Relaxed structures: Fm-3m ScSb(100) on Pm-3m HoMg(100)

4 cells of ScSb(100) on 5 of HoMg(100), with [01-1] along [012]; the film is strained by +1.4% and +1.4% in the plane and −0.3% along its normal. The learned potential PET-MAD placed the film on the substrate, for up to three pairs of terminations. DFT then relaxed up to 6 Å on each side of the interface, with the rest of the substrate held and the rest of the film rigid, and the same atoms of each slab alone.

The interface (20 Ho, 20 Mg, 16 Sb and 16 Sc atoms), relaxed in r2SCAN+rVV10:
72
Lattice="3.7637 7.5273 0 -7.5273 3.7637 0 0 0 38.4" pbc="T T F"
Mg -1.882 1.882 6.647
Mg -5.646 5.645 6.647
Mg -1.882 5.645 6.647
Mg 1.881 5.645 6.647
Mg -1.882 9.409 6.647
Ho -3.766 3.763 8.621
Ho -0.002 3.763 8.621
Ho -3.766 7.527 8.621
Ho -0.002 7.527 8.621
Ho 3.762 7.527 8.621
Mg -1.88 1.881 10.549
Mg -5.644 5.645 10.549
Mg -1.88 5.645 10.549
Mg 1.883 5.645 10.549
Mg -1.88 9.409 10.549
Ho 0 0 12.441
Ho -3.764 3.764 12.441
Ho 0 3.764 12.441
Ho -3.764 7.527 12.441
Ho 0 7.527 12.441
Mg -1.882 1.882 14.323
Mg -5.645 5.646 14.323
Mg -1.882 5.646 14.323
Mg 1.882 5.645 14.323
Mg -1.882 9.409 14.323
Ho -3.764 7.527 16.113
Ho -7.487 3.77 16.205
Ho -3.804 3.756 16.205
Ho -0.007 3.803 16.205
Ho 0.007 7.486 16.204
Mg -1.883 1.88 17.93
Mg 1.987 5.624 18.052
Mg -1.987 5.663 18.052
Mg -5.626 5.75 18.053
Mg -1.901 9.302 18.051
Ho -3.881 3.542 19.929
Ho -0.221 3.877 19.929
Ho -7.411 3.981 19.929
Ho 0.22 7.408 19.929
Ho -3.762 7.527 19.941
Sb -1.883 1.877 22.016
Sb -5.647 3.758 22.578
Sb -0.001 5.64 22.578
Sc 1.007 2.763 22.869
Sc -2.769 4.766 22.87
Sc 2.767 6.514 22.869
Sb -3.765 7.521 22.858
Sc -1.009 8.517 22.87
Sc -5.647 3.757 25.616
Sc -0.001 5.639 25.616
Sc -1.883 1.875 25.662
Sb 0.92 2.809 25.698
Sb -2.817 4.678 25.698
Sb 2.815 6.6 25.698
Sc -3.765 7.521 25.715
Sb -0.922 8.469 25.698
Sb -1.884 1.875 28.55
Sc 0.942 2.815 28.634
Sb -5.647 3.757 28.55
Sc -2.821 4.697 28.634
Sb -0.002 5.639 28.55
Sc 2.824 6.578 28.634
Sb -3.766 7.52 28.55
Sc -0.939 8.46 28.634
Sc -1.884 1.879 31.368
Sc -5.648 3.761 31.368
Sc -0.002 5.643 31.368
Sc -3.766 7.524 31.368
Sb 0.941 2.818 31.646
Sb -2.823 4.7 31.646
Sb 2.822 6.582 31.646
Sb -0.941 8.464 31.646

The strained slab of Fm-3m ScSb(100) alone (16 Sb and 16 Sc atoms), relaxed in r2SCAN+rVV10:
32
Lattice="3.7637 7.5273 0 -7.5273 3.7637 0 0 0 22.4" pbc="T T F"
Sb -1.884 1.874 6.694
Sb -5.647 3.756 6.694
Sb -0.002 5.638 6.694
Sb -3.766 7.52 6.694
Sc 0.939 2.815 6.952
Sc -2.825 4.697 6.952
Sc 2.821 6.579 6.952
Sc -0.943 8.461 6.952
Sc -1.883 1.871 9.678
Sc -5.647 3.753 9.678
Sc -0.001 5.635 9.678
Sc -3.765 7.516 9.678
Sb 0.939 2.812 9.792
Sb -2.824 4.694 9.792
Sb 2.821 6.575 9.792
Sb -0.943 8.457 9.792
Sb -1.883 1.866 12.624
Sb -5.647 3.748 12.624
Sb -0.001 5.63 12.624
Sb -3.765 7.511 12.624
Sc 0.943 2.806 12.708
Sc -2.821 4.688 12.708
Sc 2.825 6.569 12.708
Sc -0.939 8.451 12.708
Sc -1.883 1.87 15.442
Sc -5.647 3.752 15.442
Sc -0.002 5.634 15.442
Sc -3.765 7.516 15.442
Sb 0.941 2.809 15.72
Sb -2.822 4.691 15.72
Sb 2.823 6.573 15.72
Sb -0.941 8.455 15.72

The interface (20 Ho, 20 Mg, 16 Sb and 16 Sc atoms), relaxed in r2SCAN+rVV10:
72
Lattice="3.7637 7.5273 0 -7.5273 3.7637 0 0 0 38.4" pbc="T T F"
Ho -0.003 0.002 6.814
Ho -3.767 3.766 6.814
Ho -0.003 3.766 6.814
Ho -3.767 7.53 6.814
Ho -0.003 7.53 6.814
Mg -1.883 1.885 8.669
Mg -5.646 5.649 8.669
Mg -1.883 5.649 8.669
Mg 1.881 5.649 8.669
Mg -1.883 9.412 8.669
Ho -0.005 0.002 10.586
Ho -3.769 3.766 10.586
Ho -0.005 3.766 10.586
Ho -3.769 7.529 10.586
Ho -0.005 7.529 10.586
Mg -1.882 1.882 12.505
Mg -5.645 5.646 12.505
Mg -1.882 5.646 12.505
Mg 1.882 5.645 12.505
Mg -1.882 9.409 12.505
Ho 0 0 14.387
Ho -3.764 3.764 14.387
Ho 0 3.764 14.387
Ho -3.764 7.527 14.387
Ho 0 7.527 14.387
Mg -1.904 1.862 16.202
Mg -5.642 5.544 16.212
Mg -1.898 5.649 16.177
Mg 1.911 5.737 16.196
Mg -1.872 9.43 16.244
Ho 0.02 3.864 17.834
Ho -3.777 7.431 17.886
Ho -0.017 0.046 18.192
Ho -3.773 3.674 18.243
Ho 0.031 7.556 18.201
Mg 1.838 5.267 20.032
Mg -5.531 5.771 20.031
Mg -1.937 5.757 20.13
Mg -2.369 9.081 20.159
Mg -1.197 2.588 20.33
Sb -2.878 3.971 22.426
Sb -1.023 7.765 22.419
Sb 0.801 2.115 22.624
Sb 2.8 5.91 22.602
Sc -3.859 6.843 22.74
Sc -5.689 3.139 22.814
Sc -0.043 4.952 22.798
Sc -2.013 1.092 22.887
Sc -2.887 4.001 25.542
Sc -1.037 7.757 25.547
Sc 0.867 2.121 25.589
Sb -5.71 3.055 25.626
Sb -0.079 4.946 25.622
Sc 2.752 5.86 25.58
Sb -3.837 6.809 25.593
Sb -1.97 1.169 25.66
Sb 0.862 2.111 28.468
Sb -2.901 3.993 28.468
Sb 2.744 5.875 28.468
Sb -1.019 7.756 28.468
Sc -1.957 1.169 28.552
Sc -5.721 3.051 28.552
Sc -0.075 4.932 28.552
Sc -3.839 6.814 28.552
Sc 0.862 2.115 31.285
Sc -2.901 3.997 31.285
Sc 2.744 5.879 31.285
Sc -1.02 7.76 31.285
Sb -1.959 1.172 31.564
Sb -5.722 3.054 31.564
Sb -0.077 4.936 31.564
Sb -3.84 6.818 31.564
